Relaxed structures: NaTa0.5Sb0.5O3/PbTiO3 on CaTiO3(001)

Each layer is strained to the substrate's lattice, and an alloy is one ordered cell. In a superlattice, the layers' middles were held while the interfaces relaxed.

Bulk NaTa0.5Sb0.5O3, strained in its (001) plane, started from a⁻a⁻c⁺ tilts (NaTa0.5Sb0.5O3), relaxed in r2SCAN:
{"group": "P2_1/c", "cell": {"a": 5.401, "b": 5.401, "c": 9.459, "beta": 124.81}, "sites": [["Na", "4e", 0.2522, 0.0289, 0.7496], ["O", "4e", 0.1799, 0.0164, 0.2498], ["O", "4e", 0.2371, 0.7033, 0.0354], ["O", "4e", 0.3333, 0.2027, 0.0364], ["Sb", "2a", 0, 0, 0], ["Ta", "2d", 0.5, 0, 0.5]]}

Bulk NaTa0.5Sb0.5O3, strained in its (001) plane, started from a⁻a⁻c⁻ tilts (NaTa0.5Sb0.5O3), relaxed in r2SCAN:
{"group": "P-1", "cell": {"a": 5.401, "b": 5.401, "c": 5.45, "alpha": 119.29, "beta": 119.69, "gamma": 90.0}, "sites": [["Na", "2i", 0.2572, 0.7505, 0.5004], ["O", "2i", 0.1734, 0.2738, 0.9457], ["O", "2i", 0.2742, 0.7734, 0.9466], ["O", "2i", 0.3058, 0.2501, 0.5004], ["Sb", "1e", 0.5, 0.5, 0], ["Ta", "1a", 0, 0, 0]]}

A superlattice of the two layers (11 Na, 72 O, 13 Pb, 5 Sb, 6 Ta and 13 Ti atoms), relaxed in r2SCAN:
120
Lattice="5.401 0 0 0 5.401 0 0.0034 -0.0039 47.7054" pbc="T T T"
Ta 5.397 5.365 0.029
O 3.821 1.135 0.129
Ti 2.657 2.668 0.118
O 4.268 3.804 0.136
Na 5.391 2.571 1.894
Na 2.696 5.273 1.888
O 0.318 0.069 1.963
O 2.406 2.752 1.954
O 3.774 1.062 3.629
O 4.325 3.771 3.629
Ta 2.706 2.691 3.903
Sb 5.391 5.392 3.901
O 1.083 1.595 4.156
O 1.601 4.295 4.157
Na 2.685 0.15 5.828
O 3.082 2.608 5.839
Na 0.015 2.852 5.826
O 5.021 5.304 5.832
O 1.098 1.606 7.484
O 1.612 4.303 7.491
Ta 0.001 0 7.766
Sb 2.702 2.7 7.766
O 3.791 1.098 8.041
O 4.305 3.795 8.049
O 0.38 0.088 9.709
Na 5.389 2.545 9.711
O 2.324 2.789 9.707
Na 2.716 5.245 9.705
O 3.799 1.095 11.367
O 4.313 3.799 11.375
Sb 0.002 0 11.65
Ta 2.702 2.701 11.65
O 1.091 1.602 11.925
O 1.605 4.306 11.932
Na 2.689 0.156 13.594
O 3.081 2.612 13.592
Na 0.016 2.856 13.588
O 5.025 5.313 13.59
O 1.093 1.606 15.245
O 1.613 4.305 15.284
Ta 5.393 0.005 15.53
Sb 2.703 2.697 15.527
O 3.774 1.081 15.774
O 4.313 3.784 15.809
O 0.319 0.125 17.477
Na 0.006 2.577 17.486
O 2.36 2.737 17.464
Na 2.696 5.265 17.462
O 3.775 1.084 19.215
O 4.307 3.806 19.184
Sb 0.002 0.011 19.424
Ta 2.691 2.707 19.419
O 1.625 4.341 19.527
O 1.052 1.647 19.675
O 2.909 2.728 21.391
O 5.209 5.297 21.391
Pb 2.72 0.055 21.588
Na 0.012 2.795 21.593
O 1.205 1.477 23.286
Ti 0.033 0.057 23.426
Ti 2.754 2.753 23.405
O 1.454 4.152 23.381
O 3.889 1.192 23.483
O 4.163 3.922 23.506
O 0.061 0.006 25.422
O 2.622 2.65 25.441
Pb 0.058 2.763 25.412
Pb 2.747 0.059 25.453
O 4.2 1.479 27.432
Ti 2.718 2.735 27.442
O 3.895 4.189 27.422
Ti 0.035 0.035 27.459
O 1.522 1.16 27.49
O 1.17 3.855 27.462
Pb 2.727 0.024 29.48
Pb 0.016 2.727 29.471
O 2.712 2.692 29.475
O 5.387 5.379 29.472
Ti 0.003 -0.002 31.491
O 3.881 1.176 31.494
O 1.181 1.522 31.489
Ti 2.704 2.699 31.491
O 4.227 3.876 31.494
O 1.527 4.222 31.489
O 0.008 -0.002 33.518
Pb 2.703 -0.002 33.518
Pb 0.004 2.699 33.518
O 2.7 2.699 33.518
Ti 0.003 -0.002 35.545
O 1.527 1.175 35.547
O 4.227 1.521 35.542
Ti 2.704 2.698 35.545
O 1.181 3.876 35.547
O 3.881 4.222 35.542
Pb 2.705 -0.002 37.572
O 5.4 -0.002 37.572
Pb 0.003 2.698 37.572
O 2.708 2.698 37.572
Ti 0.006 5.384 39.545
O 3.89 1.189 39.603
O 1.168 1.539 39.578
Ti 2.699 2.683 39.629
O 4.229 3.897 39.6
O 1.532 4.249 39.575
O 0.041 0.017 41.62
Pb 0.006 2.67 41.6
O 2.671 2.726 41.576
Pb 2.695 5.366 41.6
O 4.22 1.526 43.584
O 3.898 4.231 43.581
Ti 5.392 5.379 43.551
O 1.488 1.23 43.67
Ti 2.71 2.678 43.713
O 1.215 3.937 43.671
O 2.818 2.717 45.616
Pb 5.387 2.675 45.613
Pb 2.702 5.377 45.616
O 5.287 -0.001 45.701
O 1.145 1.58 47.545
O 1.607 4.259 47.554
